Relaxed structures from a DFT study of interstitial H near the interface of monoclinic HfO2(001) on amorphous SiO2

They can include metastable forms and reference structures, such as a clean host or a free molecule. Learned potentials proposed many of the starting structures, and made any amorphous part.

A periodic cell (HHf50O178Si39, charge -1), relaxed in r2SCAN:
268
Lattice="11.4649 0 0 0.1224 11.5557 0 0 0 26.6217" pbc="T T T"
O 0.527 4.08 0.05
O 10.5 1.829 0.098
O 2.879 8.645 0.084
O 7.938 8.84 0.112
O 3.453 11.32 0.08
O 1.171 6.731 0.197
O 6.158 4.17 0.289
O 2.774 2.297 0.494
O 9.644 5.3 0.525
O 0.587 9.31 0.507
O 7.452 0.25 0.618
O 5.461 7.02 0.746
Hf 5.674 11.408 0.707
Hf 3.553 6.786 0.955
Hf 9.996 9.017 0.981
Hf 0.782 2.233 1.223
Hf 7.761 4.493 1.24
Hf 9.124 0.785 1.402
Hf 4.733 3.199 1.382
Hf 0.138 5.585 1.588
Hf 2.41 10.097 1.55
O 3.617 4.904 1.74
Hf 6.828 7.984 1.686
O 1.197 0.313 1.764
O 8.314 2.687 1.793
O 5.868 9.728 1.89
O 10.636 7.356 1.997
O 5.477 1.446 2.345
O 10.136 10.686 2.39
O 0.919 3.772 2.538
O 7.753 6.164 2.461
O 3.298 8.353 2.561
O 10.819 1.745 2.735
O 8.621 8.666 2.723
O 6.297 4.019 2.811
O 1.685 6.272 2.82
O 3.873 10.966 2.758
O 3.547 2.855 3.207
O 10.336 5.119 3.227
O 8.149 0.559 3.279
O 1.258 9.736 3.269
O 5.89 7.578 3.494
Hf 0.221 0.005 3.658
Hf 7.156 2.3 3.686
Hf 2.628 4.619 3.704
Hf 9.504 6.974 3.721
Hf 4.844 9.353 3.754
Hf 3.981 1.058 4.019
Hf 1.784 7.933 4.142
Hf 8.676 10.302 4.105
Hf 10.872 3.355 4.16
Hf 6.326 5.686 4.181
O 1.946 0.781 4.395
O 8.867 3.043 4.49
O 4.33 5.384 4.473
O 6.664 10.026 4.451
O 11.24 7.556 4.562
O 5.872 1.319 5.007
O 10.561 10.555 5.039
O 1.323 3.641 5.092
O 8.234 5.932 5.111
O 3.663 8.251 5.16
O 11.168 1.473 5.331
O 4.383 10.729 5.342
O 6.617 3.785 5.367
O 2.078 6.082 5.422
O 8.964 8.388 5.375
O 3.598 2.06 5.863
O 1.376 8.968 5.924
O 8.29 11.297 5.921
O 10.512 4.39 5.951
O 5.968 6.583 6.054
Hf 1.605 1.732 6.291
Hf 8.491 4.059 6.35
Hf 6.289 10.949 6.306
Hf 3.939 6.35 6.398
Hf 10.862 8.614 6.358
Hf 9.919 0.415 6.716
Hf 5.323 2.744 6.695
Hf 0.786 5.062 6.801
Hf 7.712 7.341 6.807
Hf 3.124 9.647 6.761
O 2.155 11.441 7.034
O 9 2.246 7.111
O 4.382 4.532 7.14
O 6.723 9.112 7.096
O 11.334 6.857 7.241
O 6.213 1.052 7.614
O 10.903 10.27 7.637
O 1.656 3.346 7.699
O 8.595 5.643 7.766
O 4.018 7.945 7.773
O 0.114 1.281 7.947
O 4.798 10.513 7.93
O 7.022 3.625 7.976
O 9.361 8.19 8.036
O 2.462 5.9 8.064
O 8.851 0.086 8.503
O 4.245 2.401 8.46
O 2.025 9.287 8.52
O 11.159 4.705 8.619
O 6.688 7.019 8.695
Hf 7.933 1.894 8.903
Hf 1.098 11.104 8.886
Hf 3.337 4.182 8.993
Hf 5.685 8.793 8.971
Hf 10.235 6.513 9.087
Hf 4.723 0.611 9.276
Hf 0.155 2.892 9.381
Hf 9.373 9.841 9.374
Hf 7.106 5.174 9.46
Hf 2.518 7.546 9.49
O 2.727 0.229 9.656
O 7.395 9.557 9.717
O 9.655 2.412 9.882
O 5.098 4.863 9.869
O 0.542 7.091 9.934
O 6.648 0.837 10.143
O 11.275 10.117 10.205
O 2.002 3.177 10.294
O 8.973 5.372 10.397
O 4.447 7.701 10.406
O 0.482 0.977 10.546
O 7.349 3.263 10.531
O 5.123 10.192 10.509
O 2.841 5.574 10.671
O 9.697 7.917 10.729
O 4.272 1.795 10.948
O 2.136 8.824 11.146
O 8.984 10.969 11.126
O 11.245 3.868 11.26
Hf 2.355 1.198 11.504
O 6.718 6.087 11.529
Hf 9.188 3.602 11.607
Hf 7.024 10.546 11.624
Hf 4.719 5.846 11.673
Hf 0.125 8.238 11.721
Hf 6.117 2.023 11.842
Hf 10.764 11.533 11.836
H 5.548 0.301 11.897
Hf 3.908 9.431 11.946
Hf 1.546 4.558 12.05
O 7.485 8.757 12.337
O 3.13 11.158 12.344
Hf 8.385 7.064 12.37
O 5.036 3.807 12.544
O 1.458 6.853 12.595
O 11.02 9.827 12.715
O 9.724 1.687 12.833
O 2.542 2.854 12.849
O 7.383 0.549 13.019
O 7.622 2.995 13.042
O 4.022 7.63 13.009
O 0.743 0.63 13.141
O 9.326 4.921 13.102
O 10.474 7.062 13.172
O 3.263 5.337 13.317
O 5.451 10.274 13.291
O 4.775 1.522 13.615
Si 4.004 3.042 13.553
Si 2.716 6.842 13.607
Si 8.331 1.684 13.694
O 0.454 4.759 13.67
Si 10.566 5.571 13.932
O 1.629 9.824 14.277
Si 5.161 11.521 14.284
O 8.074 6.937 14.366
Si 0.847 11.286 14.467
O 10.79 11.032 15.036
O 3.854 3.425 15.077
O 2.305 7.395 15.083
O 3.918 11.065 15.176
O 8.243 1.709 15.328
O 6.149 0.252 15.421
O 10.392 5.391 15.544
Si 1.603 8.787 15.538
O 8.937 9.143 15.553
O 1.491 0.403 15.754
Si 8.22 7.683 15.762
O 11.506 8.637 15.917
Si 10.344 9.785 15.982
Si 6.907 1.399 16.242
O 6.012 2.756 16.444
O 6.76 7.861 16.415
Si 2.865 11.118 16.367
Si 4.601 3.567 16.483
O 4.747 5.158 16.733
O 2.401 9.585 16.721
O 9.034 6.933 16.987
Si 10.248 5.873 17.072
O 10.249 10.335 17.488
O 3.552 2.971 17.552
O 0.154 6.581 17.572
O 4.562 7.713 17.647
O 3.354 0.303 17.657
O 7.204 0.802 17.723
Si 6.071 8.328 17.777
Si 4.199 6.146 17.898
O 6.302 9.916 17.869
O 2.622 5.986 18.119
O 10.005 4.711 18.229
Si 3.068 1.71 18.414
O 1.49 1.778 18.73
Si 7.027 11.092 18.714
Si 1.207 6.373 18.769
Si 10.067 10.591 19.055
O 4.992 5.65 19.22
O 6.641 7.71 19.183
O 10.741 0.384 19.445
O 8.468 10.683 19.363
O 1.352 7.723 19.63
O 3.968 1.753 19.74
Si 10.703 4.401 19.691
O 0.658 5.184 19.721
Si 0.368 1.492 19.864
O 10.757 9.388 19.904
O 5.944 11.39 19.879
O 10.981 2.848 20.013
Si 6.135 6.436 20.038
O 7.382 5.466 20.32
Si 0.736 8.927 20.487
O 1.821 10.144 20.454
Si 4.823 0.792 20.705
O 9.8 4.901 20.942
O 1.172 1.015 21.216
O 5.854 1.709 21.534
O 5.444 6.82 21.465
Si 8.327 5.037 21.559
Si 2.192 11.252 21.594
O 3.8 11.552 21.575
O 5.22 4.193 21.977
O 0.555 8.484 22.041
O 7.753 3.613 22.151
Si 6.254 3.01 22.38
Si 5.024 5.699 22.556
O 8.286 6.215 22.696
O 1.707 10.614 23.027
O 3.533 5.827 23.1
Si 0.741 9.331 23.407
O 5.993 5.831 23.846
O 6.071 2.497 23.913
O 10.763 9.802 23.94
Si 7.381 6.612 24.001
O 10.124 0.693 24.322
O 7.092 8.172 24.265
O 11.239 2.976 24.41
O 1.7 4.683 24.359
O 8.27 10.408 24.497
O 3.54 1.431 24.578
Si 3.211 5.18 24.562
O 1.333 8.402 24.589
O 10.697 5.491 24.75
Si 9.8 10.758 24.799
Si 4.811 2.436 24.905
O 4.134 3.893 24.928
Si 0.324 4.353 25.064
Si 11.095 1.599 25.199
O 8.136 6.026 25.313
Si 7.262 9.418 25.308
O 1.13 1.046 25.642
O 3.449 6.232 25.704
O 5.932 10.205 25.724
Si 9.683 6.215 25.777
Si 2.76 1.087 25.966
O 10.137 7.725 25.995
Si 1.379 8.215 26.191
O 5.219 1.835 26.37
O 9.975 10.759 26.414

A periodic cell (HHf50O178Si39, net moment 1 μB), relaxed in r2SCAN:
268
Lattice="11.4649 0 0 0.1224 11.5557 0 0 0 26.6217" pbc="T T T"
O 10.485 1.842 0.107
O 0.528 4.089 0.056
O 2.871 8.653 0.095
O 7.928 8.845 0.118
O 3.442 11.328 0.096
O 1.165 6.74 0.206
O 6.137 4.173 0.304
O 2.77 2.303 0.517
O 9.636 5.303 0.538
O 0.578 9.317 0.518
O 7.444 0.254 0.634
Hf 5.668 11.411 0.694
O 5.447 7.017 0.766
Hf 3.535 6.788 0.954
Hf 9.985 9.026 0.982
Hf 0.771 2.242 1.228
Hf 7.745 4.5 1.244
Hf 9.115 0.798 1.411
Hf 4.715 3.201 1.393
Hf 0.124 5.593 1.59
Hf 2.396 10.107 1.558
Hf 6.812 7.998 1.687
O 1.18 0.322 1.781
O 8.294 2.695 1.809
O 3.594 4.905 1.752
O 5.838 9.735 1.893
O 10.619 7.363 2.006
O 5.463 1.454 2.371
O 10.12 10.699 2.404
O 0.902 3.781 2.549
O 7.739 6.173 2.469
O 3.28 8.362 2.574
O 10.803 1.758 2.745
O 8.603 8.68 2.73
O 6.283 4.031 2.824
O 1.667 6.284 2.827
O 3.846 10.976 2.788
O 3.537 2.864 3.242
O 10.324 5.129 3.245
O 8.139 0.572 3.301
O 1.238 9.746 3.282
O 5.884 7.592 3.509
Hf 0.198 0.012 3.663
Hf 7.129 2.304 3.694
Hf 2.608 4.628 3.705
Hf 9.482 6.979 3.719
Hf 4.825 9.36 3.758
Hf 3.962 1.063 4.041
Hf 1.763 7.943 4.138
Hf 8.655 10.31 4.108
Hf 10.847 3.362 4.164
Hf 6.31 5.694 4.18
O 1.924 0.799 4.415
O 8.841 3.058 4.504
O 4.31 5.407 4.475
O 6.64 10.051 4.458
O 11.217 7.569 4.568
O 5.857 1.32 5.046
O 1.301 3.645 5.107
O 8.212 5.935 5.126
O 10.536 10.561 5.054
O 3.64 8.255 5.17
O 11.134 1.478 5.341
O 6.582 3.786 5.385
O 2.053 6.089 5.423
O 8.935 8.394 5.379
O 4.357 10.73 5.362
O 3.584 2.043 5.922
O 1.354 8.977 5.936
O 10.488 4.376 5.985
O 8.267 11.284 5.954
O 5.946 6.586 6.065
Hf 1.578 1.746 6.292
Hf 10.836 8.629 6.346
Hf 6.264 10.968 6.309
Hf 8.461 4.049 6.362
Hf 3.92 6.362 6.383
Hf 9.881 0.438 6.724
Hf 5.315 2.752 6.73
Hf 0.758 5.083 6.791
Hf 7.69 7.347 6.8
Hf 3.099 9.656 6.758
O 2.124 11.446 7.049
O 8.923 2.224 7.119
O 4.336 4.529 7.136
O 6.689 9.122 7.095
O 11.305 6.873 7.24
O 6.19 1.046 7.673
O 1.638 3.369 7.72
O 10.868 10.28 7.657
O 8.574 5.652 7.785
O 3.995 7.955 7.783
O 0.091 1.304 7.941
O 6.99 3.631 7.987
O 9.335 8.198 8.039
O 4.762 10.52 7.953
O 2.436 5.937 8.054
O 2.001 9.299 8.539
O 8.85 0.107 8.566
O 4.264 2.434 8.566
O 11.179 4.756 8.648
O 6.653 7.048 8.688
Hf 5.664 8.809 8.945
Hf 1.057 11.112 8.869
Hf 7.876 1.875 8.956
Hf 3.311 4.214 8.974
Hf 10.213 6.527 9.091
Hf 4.689 0.599 9.3
Hf 0.133 2.921 9.356
Hf 7.108 5.205 9.44
Hf 9.382 9.832 9.36
Hf 2.482 7.543 9.457
O 2.665 0.252 9.691
O 7.391 9.549 9.707
O 9.618 2.583 9.758
O 5.061 4.928 9.835
O 0.53 7.132 9.939
O 11.268 10.116 10.225
O 6.562 0.775 10.254
O 2.041 3.118 10.317
O 8.955 5.427 10.443
O 4.401 7.734 10.43
O 0.382 1.007 10.524
O 7.219 3.389 10.521
O 5.125 10.191 10.547
O 2.795 5.569 10.656
O 9.692 7.933 10.74
O 4.318 1.541 11.124
O 2.124 8.876 11.18
O 8.973 10.916 11.155
O 11.265 3.803 11.282
Hf 2.219 1.29 11.455
O 6.685 6.086 11.539
Hf 9.158 3.53 11.581
Hf 7.069 10.42 11.614
Hf 4.711 5.81 11.656
Hf 0.107 8.226 11.744
Hf 6.227 2.144 11.814
Hf 3.901 9.287 11.902
Hf 10.735 11.496 11.851
Hf 1.536 4.558 12.067
H 3.969 0.051 12.232
Hf 8.421 6.963 12.343
O 7.493 8.691 12.328
O 3.213 11.199 12.348
O 5.024 3.797 12.501
O 1.479 6.864 12.6
O 11.006 9.809 12.751
O 9.703 1.601 12.874
O 2.553 2.836 12.863
O 7.266 0.578 12.957
O 4.051 7.609 13.043
O 0.82 0.566 13.055
O 7.611 3.02 13.138
O 9.324 4.895 13.087
O 5.487 10.456 13.118
O 10.489 7.023 13.153
O 3.263 5.32 13.304
Si 4.029 3.008 13.547
Si 2.724 6.815 13.625
O 4.822 1.51 13.652
Si 8.292 1.65 13.694
O 0.462 4.753 13.683
Si 10.552 5.536 13.937
O 1.691 9.781 14.23
O 8.108 6.933 14.344
Si 5.258 11.534 14.315
Si 0.931 11.257 14.422
O 10.893 11.048 15.039
O 3.912 3.443 15.056
O 2.333 7.367 15.1
O 4.036 10.919 15.142
O 8.266 1.641 15.326
O 6.22 0.198 15.467
O 10.386 5.373 15.546
Si 1.637 8.771 15.525
O 8.988 9.163 15.479
O 1.645 0.413 15.632
Si 8.263 7.707 15.73
O 11.539 8.634 15.885
Si 10.387 9.793 15.957
Si 6.952 1.376 16.284
Si 2.961 11.09 16.315
O 6.039 2.723 16.438
O 6.806 7.902 16.385
Si 4.638 3.558 16.48
O 4.793 5.145 16.736
O 2.422 9.592 16.696
O 9.084 6.979 16.961
Si 10.27 5.888 17.071
O 3.574 2.959 17.529
O 10.259 10.326 17.463
O 3.446 0.304 17.583
O 0.192 6.579 17.552
O 4.607 7.7 17.622
O 7.237 0.796 17.765
Si 6.113 8.322 17.765
Si 4.234 6.138 17.896
O 6.326 9.912 17.883
O 2.654 5.982 18.104
O 10.01 4.739 18.231
Si 3.111 1.681 18.382
O 1.532 1.705 18.688
Si 7.057 11.072 18.745
Si 1.239 6.37 18.76
Si 10.097 10.572 19.04
O 5.016 5.646 19.222
O 6.683 7.686 19.161
O 10.766 0.368 19.422
O 8.503 10.652 19.367
O 1.393 7.715 19.627
O 4.008 1.715 19.707
Si 10.724 4.399 19.683
O 0.676 5.187 19.71
Si 0.4 1.474 19.832
O 10.797 9.367 19.872
O 5.98 11.362 19.915
O 11.027 2.841 19.951
Si 6.166 6.427 20.037
O 7.41 5.457 20.326
Si 0.769 8.918 20.482
O 1.849 10.138 20.453
Si 4.846 0.778 20.712
O 9.821 4.863 20.949
O 1.194 1.015 21.194
O 5.864 1.713 21.534
O 5.469 6.82 21.46
O 3.692 0.001 21.583
Si 8.349 5.022 21.568
Si 2.207 11.253 21.592
O 5.229 4.195 21.976
O 0.566 8.489 22.038
O 7.762 3.606 22.166
Si 6.26 3.011 22.386
Si 5.035 5.702 22.551
O 8.307 6.202 22.704
O 1.708 10.624 23.024
O 3.544 5.833 23.097
Si 0.743 9.339 23.404
O 6.001 5.832 23.844
O 6.063 2.496 23.919
O 10.765 9.81 23.941
Si 7.39 6.608 23.999
O 10.123 0.701 24.33
O 7.104 8.17 24.264
O 11.238 2.986 24.419
O 1.699 4.698 24.361
O 8.27 10.414 24.502
O 3.528 1.438 24.593
Si 3.213 5.189 24.558
O 1.329 8.414 24.594
O 10.695 5.5 24.763
Si 9.801 10.764 24.802
Si 4.804 2.442 24.91
O 4.129 3.899 24.937
Si 0.326 4.364 25.068
Si 11.086 1.612 25.209
O 8.131 6.025 25.324
Si 7.263 9.419 25.303
O 1.12 1.065 25.671
O 3.447 6.239 25.705
O 5.931 10.207 25.723
Si 9.676 6.217 25.786
Si 2.753 1.097 25.981
O 10.129 7.729 26.007
Si 1.372 8.225 26.195
O 5.21 1.838 26.38
O 9.969 10.767 26.42

A periodic cell (HHf50O178Si39, net moment 1 μB), relaxed in r2SCAN:
268
Lattice="11.4649 0 0 0.1224 11.5557 0 0 0 26.6217" pbc="T T T"
O 10.483 1.846 0.103
O 0.528 4.091 0.052
O 2.871 8.652 0.091
O 7.926 8.847 0.111
O 3.44 11.329 0.088
O 1.161 6.743 0.198
O 6.137 4.17 0.3
O 2.771 2.304 0.516
O 9.639 5.305 0.533
O 0.579 9.321 0.513
O 7.444 0.254 0.631
Hf 5.667 11.413 0.688
O 5.443 7.013 0.768
Hf 3.529 6.787 0.956
Hf 9.985 9.028 0.975
Hf 0.77 2.244 1.224
Hf 7.746 4.502 1.237
Hf 9.115 0.8 1.405
Hf 4.717 3.201 1.39
Hf 0.125 5.594 1.584
Hf 2.398 10.11 1.55
O 3.595 4.901 1.75
Hf 6.812 7.997 1.678
O 1.181 0.325 1.776
O 8.296 2.698 1.802
O 5.835 9.732 1.881
O 10.621 7.364 1.999
O 5.466 1.456 2.366
O 10.123 10.701 2.399
O 0.906 3.783 2.546
O 7.742 6.175 2.461
O 3.281 8.367 2.566
O 10.805 1.761 2.742
O 8.605 8.683 2.719
O 6.287 4.035 2.821
O 1.675 6.288 2.812
O 3.849 10.984 2.778
O 10.329 5.132 3.241
O 8.143 0.577 3.294
O 3.546 2.867 3.252
O 1.242 9.752 3.277
O 5.889 7.595 3.506
Hf 0.204 0.017 3.659
Hf 7.133 2.307 3.688
Hf 2.611 4.63 3.7
Hf 9.483 6.982 3.71
Hf 4.826 9.361 3.745
Hf 3.966 1.063 4.042
Hf 1.762 7.944 4.127
Hf 8.664 10.312 4.095
Hf 10.851 3.364 4.162
Hf 6.311 5.698 4.175
O 1.929 0.807 4.413
O 6.645 10.056 4.439
O 8.844 3.063 4.498
O 4.312 5.41 4.47
O 11.216 7.575 4.557
O 5.862 1.325 5.039
O 10.542 10.563 5.047
O 1.308 3.645 5.107
O 8.213 5.939 5.118
O 3.639 8.255 5.157
O 11.137 1.481 5.34
O 4.36 10.73 5.346
O 6.584 3.787 5.388
O 2.052 6.091 5.41
O 8.935 8.4 5.367
O 1.351 8.978 5.925
O 8.274 11.288 5.94
O 3.596 2.027 5.95
O 10.492 4.377 5.98
O 5.947 6.584 6.064
Hf 1.582 1.749 6.294
Hf 10.834 8.635 6.338
Hf 6.274 10.969 6.284
Hf 8.467 4.054 6.356
Hf 3.917 6.363 6.378
Hf 9.886 0.441 6.72
Hf 5.326 2.763 6.737
Hf 3.091 9.656 6.738
Hf 0.766 5.085 6.789
Hf 7.691 7.356 6.787
O 2.122 11.448 7.04
O 8.925 2.228 7.115
O 4.33 4.522 7.129
O 6.687 9.129 7.082
O 11.301 6.872 7.222
O 6.188 1.04 7.658
O 1.654 3.369 7.723
O 10.867 10.286 7.651
O 8.573 5.659 7.774
O 3.994 7.965 7.766
O 0.097 1.308 7.946
O 4.76 10.523 7.926
O 6.998 3.634 7.99
O 2.437 5.942 8.035
O 9.335 8.207 8.026
O 2.006 9.316 8.52
O 8.841 0.114 8.554
O 4.322 2.457 8.642
O 11.187 4.753 8.641
O 6.668 7.07 8.68
Hf 5.657 8.81 8.941
Hf 1.07 11.122 8.874
Hf 7.893 1.887 8.957
Hf 3.314 4.228 8.982
Hf 10.217 6.532 9.079
Hf 4.695 0.568 9.235
Hf 0.161 2.926 9.36
Hf 7.118 5.229 9.431
Hf 9.376 9.836 9.352
Hf 2.483 7.562 9.452
O 2.661 0.32 9.678
O 7.375 9.567 9.707
O 9.634 2.584 9.758
O 5.07 4.974 9.815
O 0.521 7.133 9.918
O 6.542 0.839 10.248
O 11.255 10.129 10.218
O 2.063 3.126 10.328
O 8.971 5.441 10.43
O 4.405 7.756 10.403
O 0.359 1.003 10.546
O 7.255 3.438 10.526
O 5.108 10.244 10.515
O 2.795 5.596 10.628
O 9.685 7.952 10.722
O 2.096 8.866 11.128
O 8.953 10.948 11.134
O 4.34 1.435 11.202
O 11.284 3.812 11.278
Hf 2.137 1.245 11.549
O 6.696 6.129 11.521
Hf 9.192 3.548 11.582
Hf 4.709 5.913 11.613
Hf 7.059 10.443 11.613
Hf 0.107 8.244 11.717
H 4.3 0.615 11.756
Hf 6.313 2.216 11.834
Hf 3.834 9.455 11.906
Hf 10.703 11.502 11.858
Hf 1.557 4.581 12.053
Hf 8.424 6.993 12.344
O 7.52 8.735 12.343
O 3.085 11.21 12.312
O 5.02 3.818 12.433
O 1.469 6.873 12.57
O 10.986 9.816 12.741
O 9.705 1.633 12.879
O 2.563 2.859 12.864
O 7.285 0.609 12.952
O 4.009 7.721 13.017
O 0.727 0.628 13.121
O 9.341 4.916 13.074
O 5.469 10.517 13.087
O 7.629 3.055 13.18
O 10.488 7.048 13.152
O 3.301 5.388 13.259
Si 4.047 3.061 13.523
O 4.838 1.571 13.645
Si 2.724 6.875 13.589
Si 8.306 1.666 13.714
O 0.477 4.772 13.669
Si 10.569 5.558 13.926
O 1.633 9.81 14.244
Si 5.088 0.027 14.283
O 8.084 6.928 14.337
Si 0.869 11.277 14.458
O 3.949 3.532 15.022
O 2.3 7.385 15.072
O 3.974 10.985 15.099
O 10.827 11.046 15.054
O 8.257 1.633 15.341
O 6.177 0.214 15.445
O 10.392 5.381 15.532
Si 1.609 8.782 15.523
O 8.957 9.145 15.489
O 1.577 0.413 15.684
Si 8.234 7.689 15.73
O 11.517 8.643 15.908
Si 10.348 9.784 15.974
Si 6.925 1.371 16.277
Si 2.93 11.1 16.31
O 6.028 2.728 16.437
O 6.778 7.878 16.389
Si 4.635 3.575 16.47
O 2.427 9.587 16.682
O 4.802 5.15 16.778
O 9.058 6.955 16.955
Si 10.259 5.881 17.061
O 3.544 2.948 17.475
O 10.213 10.311 17.479
O 3.431 0.297 17.581
O 0.173 6.581 17.551
O 4.587 7.706 17.642
O 7.213 0.788 17.756
Si 6.098 8.316 17.77
Si 4.216 6.144 17.92
O 6.325 9.904 17.878
O 2.635 5.983 18.103
O 10.002 4.729 18.218
Si 3.096 1.685 18.361
O 1.519 1.71 18.682
Si 7.038 11.071 18.744
Si 1.22 6.374 18.758
Si 10.071 10.576 19.053
O 6.673 7.685 19.166
O 4.979 5.665 19.262
O 10.752 0.371 19.412
O 8.479 10.669 19.388
O 1.369 7.722 19.62
O 4.002 1.739 19.681
Si 10.71 4.398 19.674
O 0.66 5.19 19.708
Si 0.386 1.476 19.822
O 11.012 2.841 19.945
O 10.773 9.376 19.891
O 5.95 11.364 19.902
Si 6.153 6.436 20.052
O 7.393 5.455 20.327
O 1.832 10.143 20.448
Si 0.752 8.923 20.482
Si 4.827 0.794 20.693
O 9.807 4.866 20.939
O 1.173 1.02 21.188
O 5.848 1.724 21.516
O 5.48 6.835 21.483
O 3.672 0.022 21.565
Si 8.338 5.02 21.564
Si 2.191 11.261 21.583
O 5.225 4.204 21.981
O 0.563 8.489 22.038
O 7.756 3.603 22.16
Si 6.251 3.013 22.378
Si 5.035 5.71 22.562
O 8.3 6.197 22.704
O 1.701 10.63 23.018
O 3.542 5.841 23.102
Si 0.741 9.343 23.4
O 6.057 2.489 23.909
O 5.998 5.83 23.858
O 10.763 9.812 23.939
Si 7.388 6.607 24
O 10.121 0.703 24.326
O 7.103 8.17 24.26
O 11.233 2.989 24.414
O 1.699 4.694 24.356
O 8.268 10.417 24.497
O 3.523 1.44 24.589
Si 3.211 5.188 24.558
O 1.331 8.419 24.59
O 10.697 5.504 24.758
Si 9.799 10.767 24.797
Si 4.801 2.441 24.904
O 4.13 3.899 24.933
Si 0.325 4.365 25.063
Si 11.083 1.615 25.204
O 8.131 6.027 25.326
Si 7.261 9.421 25.297
O 1.118 1.071 25.669
O 3.442 6.234 25.709
O 5.93 10.209 25.716
Si 9.678 6.22 25.783
Si 2.751 1.1 25.978
O 10.128 7.733 26.001
Si 1.372 8.228 26.19
O 5.208 1.837 26.374
O 9.967 10.77 26.416
